Computed properties of Be2InN2Cl (P-6m2)

Be2InN2Cl was derived from Be2ScN2Cl (P-6m2; itself a randomly generated crystal) by replacing Sc by In.

How was it computed?
The geometry is from PBE (Quantum ESPRESSO, 80 Ry cutoff) under symmetry constraints. Single-point runs followed with G0W0@LDA (ABINIT). Values from the machine-learned potential SevenNet-l3i5+D3(BJ) follow a separate relaxation.

Computing times, on virtual CPUs of a shared server
Method | k-points | One run
PBE (Quantum ESPRESSO) | 9×9×3 | 71 s on 1 CPU
r2SCAN (GPAW) | 9×9×3 | not given
HSE06 (VASP) | 5×5×2 | not given
G0W0@LDA (ABINIT) | 4×4×2 | not given
SevenNet-l3i5+D3(BJ) | n/a | under 1 s on 1 CPU
One run is the wall time to compute the 6-atom cell from scratch, at fixed geometry with those k-points, plus any analysis of its bands, orbitals and charges, which differs between methods.

A machine-learned potential finds that this structure, once disturbed, distorts and gains at least 225 meV per atom. The G0W0@LDA gap is rough, as its k-mesh is coarse.

Where are the atoms?
The crystal is hexagonal (P-6m2). Its primitive cell in extended XYZ format, in Å:
6
Lattice="3.0618 0 0 -1.5309 2.6516 0 0 0 8.3966" pbc="T T T"
Be 0 0 2.007
Be 0 0 6.389
N 0 1.768 2.632
N 0 1.768 5.765
Cl 0 0 0
In 1.531 0.884 4.198

What does the calculation predict?
Property | Method and value
Band gap (eV) | PBE gives 0.81, G0W0@LDA gives 2.49
Formation energy (eV/atom) | PBE gives −0.306, SevenNet-l3i5+D3(BJ) gives −0.501
Volume per atom (Å³) | PBE gives 11.36, SevenNet-l3i5+D3(BJ) gives 10.87
Bulk modulus (GPa) | SevenNet-l3i5+D3(BJ) gives 191
Harmonic-mean electron mass (m_e) | PBE gives 0.259

In PBE the gap is nearly direct; the valence edge is mainly Cl p; the conduction edge is mainly N p, N s and In s.

What is known of its stability?
At 0 K, PBE finds it unstable, with imaginary vibration at the zone centre (down to 76i cm⁻¹).